Relaxed structures: R-3m RbLaS2(10-14) on R-3c Al2O3(0001)

2 cells of RbLaS2(10-14) on 4 of Al2O3(0001), with [1-210] along [10-10]; the film is strained by +4.6% and −4.2% in the plane and −0.1% along its normal. The learned potential PET-MAD placed the film on the substrate, for up to three pairs of terminations. DFT then relaxed up to 6 Å on each side of the interface, with the rest of the substrate held and the rest of the film rigid, and the same atoms of each slab alone.

The interface (64 Al, 12 La, 96 O, 12 Rb and 24 S atoms), relaxed in r2SCAN+rVV10:
208
Lattice="0 8.2256 0 -9.4981 0 0 0 0 48" pbc="T T F"
Al -4.748 2.742 7.176
Al 0.001 2.742 7.176
Al -7.123 6.855 7.176
Al -2.374 6.855 7.176
O -6.249 0.062 7.368
O -1.5 0.062 7.368
O -8.694 1.268 7.368
O -3.945 1.268 7.368
O -6.427 2.781 7.368
O -1.678 2.781 7.368
O -8.623 4.175 7.368
O -3.874 4.175 7.368
O -6.32 5.381 7.368
O -1.571 5.381 7.368
O -8.802 6.894 7.368
O -4.053 6.894 7.368
Al -7.123 1.37 8.251
Al -2.374 1.37 8.251
Al -4.749 5.483 8.251
Al 0 5.483 8.251
Al -4.749 0 8.514
Al 0 0 8.514
Al -7.123 4.112 8.514
Al -2.374 4.112 8.514
O -7.861 0.089 9.515
O -3.112 0.089 9.515
O -5.646 1.371 9.516
O -0.896 1.371 9.516
O -7.864 2.649 9.514
O -3.115 2.649 9.514
O -5.486 4.202 9.515
O -0.737 4.202 9.515
O -8.02 5.484 9.516
O -3.271 5.484 9.516
O -5.489 6.762 9.514
O -0.74 6.762 9.514
Al -4.749 2.741 10.39
Al 0 2.741 10.39
Al -7.123 6.854 10.39
Al -2.375 6.854 10.39
Al -7.124 1.371 10.847
Al -2.375 1.371 10.847
Al -4.749 5.484 10.847
Al 0 5.484 10.847
O -8.771 1.482 11.692
O -4.022 1.482 11.692
O -6.203 2.742 11.692
O -1.454 2.742 11.692
O -8.771 4.001 11.692
O -4.022 4.001 11.692
O -6.396 5.595 11.692
O -1.647 5.595 11.692
O -8.578 6.855 11.692
O -3.829 6.855 11.692
O -6.396 8.114 11.692
O -1.647 8.114 11.692
Al -4.749 0 12.53
Al 0 0 12.53
Al -7.124 4.113 12.53
Al -2.375 4.113 12.53
Al -4.749 2.742 13.013
Al 0 2.742 13.013
Al -7.124 6.855 13.013
Al -2.375 6.855 13.013
O -8.044 0 13.851
O -3.295 0 13.851
O -5.476 1.26 13.851
O -0.727 1.26 13.851
O -7.851 2.853 13.851
O -3.102 2.853 13.851
O -5.669 4.113 13.851
O -0.92 4.113 13.851
O -7.851 5.372 13.851
O -3.102 5.372 13.851
O -5.476 6.966 13.851
O -0.727 6.966 13.851
Al -7.124 1.371 14.689
Al -2.375 1.371 14.689
Al -4.749 5.484 14.689
Al 0 5.484 14.689
Al -4.749 0 15.172
Al 0 0 15.172
Al -7.124 4.113 15.172
Al -2.375 4.113 15.172
O -6.396 0.111 16.01
O -1.647 0.111 16.01
O -8.578 1.371 16.01
O -3.829 1.371 16.01
O -6.396 2.631 16.01
O -1.647 2.631 16.01
O -8.771 4.224 16.01
O -4.022 4.224 16.01
O -6.203 5.484 16.01
O -1.454 5.484 16.01
O -8.771 6.743 16.01
O -4.022 6.743 16.01
Al -4.749 2.742 16.848
Al 0 2.742 16.848
Al -7.124 6.855 16.848
Al -2.375 6.855 16.848
Al -7.124 1.371 17.33
Al -2.375 1.371 17.33
Al -4.749 5.484 17.33
Al 0 5.484 17.33
O -5.476 1.482 18.168
O -0.727 1.482 18.168
O -8.044 2.742 18.168
O -3.295 2.742 18.168
O -5.476 4.001 18.168
O -0.727 4.001 18.168
O -7.851 5.595 18.168
O -3.102 5.595 18.168
O -5.669 6.855 18.168
O -0.92 6.855 18.168
O -7.851 8.114 18.168
O -3.102 8.114 18.168
Al -4.764 8.204 19.023
Al -0.017 8.207 19.036
Al -7.119 4.148 19.05
Al -2.357 4.139 19.058
Al -9.488 2.736 19.385
Al -4.731 2.735 19.376
Al -7.134 6.862 19.523
Al -2.374 6.86 19.514
O -6.218 0.012 20.333
O -1.478 0.011 20.333
O -6.398 5.358 20.332
O -1.661 5.37 20.344
O -8.795 6.958 20.329
O -4.031 6.955 20.327
O -8.772 1.344 20.398
O -4.026 1.33 20.391
O -1.533 2.818 20.407
O -8.606 4.062 20.378
O -3.875 4.075 20.379
O -6.231 2.801 20.468
Al -2.374 1.318 21.436
Al -4.759 5.524 21.371
Al -0.015 5.528 21.412
Al -7.124 1.305 21.46
Al -4.759 8.164 21.626
Al -7.126 4.167 21.73
Al -2.374 4.155 21.716
Al -0.022 8.172 21.657
Al -4.798 2.721 21.947
Al -0.015 2.719 21.987
O -7.851 2.696 22.44
O -3.135 2.694 22.41
O -7.938 0.043 22.491
O -3.205 0.058 22.521
O -5.58 1.274 22.533
O -0.863 1.301 22.488
O -5.503 4.217 22.511
O -0.767 4.198 22.475
O -7.992 5.494 22.503
O -5.49 6.792 22.475
O -0.762 6.804 22.514
O -3.258 5.464 22.552
Al -7.114 6.875 23.139
Al -2.378 6.874 23.149
La -4.623 0.894 25.114
Rb -9.342 4.76 25.14
La -4.645 4.823 25.05
Rb -9.306 0.947 25.163
S -6.757 6.946 25.314
S -6.503 2.852 25.399
S -2.515 6.944 25.363
S -2.632 2.866 25.505
S -4.494 0.745 28.052
S -4.493 4.967 28.054
La -2.524 2.862 28.33
Rb -7.19 2.864 28.436
Rb -7.234 6.963 28.422
La -2.469 6.962 28.372
S -0.455 0.801 28.532
S -0.451 4.909 28.534
S -2.398 2.855 31.256
S -2.398 6.968 31.256
Rb -5.105 0.799 31.448
La -0.357 0.797 31.447
Rb -5.105 4.912 31.448
La -0.357 4.91 31.447
S -7.814 2.855 31.639
S -7.814 6.967 31.639
S -0.273 0.799 34.369
S -0.273 4.912 34.369
La -7.73 2.854 34.56
Rb -2.98 2.856 34.562
La -7.73 6.967 34.56
Rb -2.98 6.969 34.562
S -5.689 0.798 34.753
S -5.689 4.911 34.753
S -7.635 2.855 37.496
S -7.635 6.968 37.496
Rb -0.817 0.798 37.644
Rb -0.817 4.91 37.644
La -5.618 0.798 37.68
La -5.618 4.911 37.68
S -3.548 2.856 37.776
S -3.548 6.969 37.776
S -5.405 0.801 40.552
La -3.334 2.858 40.575
S -5.405 4.914 40.552
La -3.334 6.971 40.575
Rb -8.187 2.854 40.846
Rb -8.187 6.967 40.846
S -1.444 0.799 40.862
S -1.444 4.912 40.862

The strained slab of R-3m RbLaS2(10-14) alone (12 La, 12 Rb and 24 S atoms), relaxed in r2SCAN+rVV10:
48
Lattice="0 8.2256 0 -9.4981 0 0 0 0 28.8" pbc="T T F"
Rb -9.423 0.8 6.525
S -6.665 2.858 6.529
Rb -9.42 4.912 6.528
S -6.665 6.971 6.527
La -4.76 0.802 6.818
S -2.7 2.858 6.834
La -4.762 4.915 6.819
S -2.699 6.971 6.834
S -4.545 0.801 9.615
S -4.546 4.914 9.616
La -2.477 2.857 9.723
La -2.476 6.97 9.723
Rb -7.278 2.854 9.763
Rb -7.278 6.973 9.761
S -0.46 0.801 9.906
S -0.459 4.913 9.907
S -2.406 2.857 12.652
S -2.406 6.97 12.652
Rb -5.113 0.801 12.845
La -0.365 0.799 12.844
Rb -5.113 4.913 12.845
La -0.365 4.912 12.844
S -7.822 2.856 13.036
S -7.822 6.969 13.036
S -0.281 0.8 15.766
S -0.281 4.913 15.766
La -7.738 2.855 15.957
Rb -2.988 2.857 15.958
La -7.738 6.968 15.957
Rb -2.988 6.97 15.958
S -5.697 0.799 16.15
S -5.697 4.912 16.15
S -7.643 2.857 18.893
S -7.643 6.969 18.893
Rb -0.825 0.799 19.041
Rb -0.825 4.912 19.041
La -5.626 0.8 19.077
La -5.626 4.913 19.077
S -3.556 2.857 19.173
S -3.556 6.97 19.173
S -5.413 0.802 21.949
S -5.413 4.915 21.949
La -3.342 2.859 21.972
La -3.342 6.972 21.972
Rb -8.195 2.856 22.243
Rb -8.195 6.968 22.243
S -1.452 0.8 22.259
S -1.452 4.913 22.259
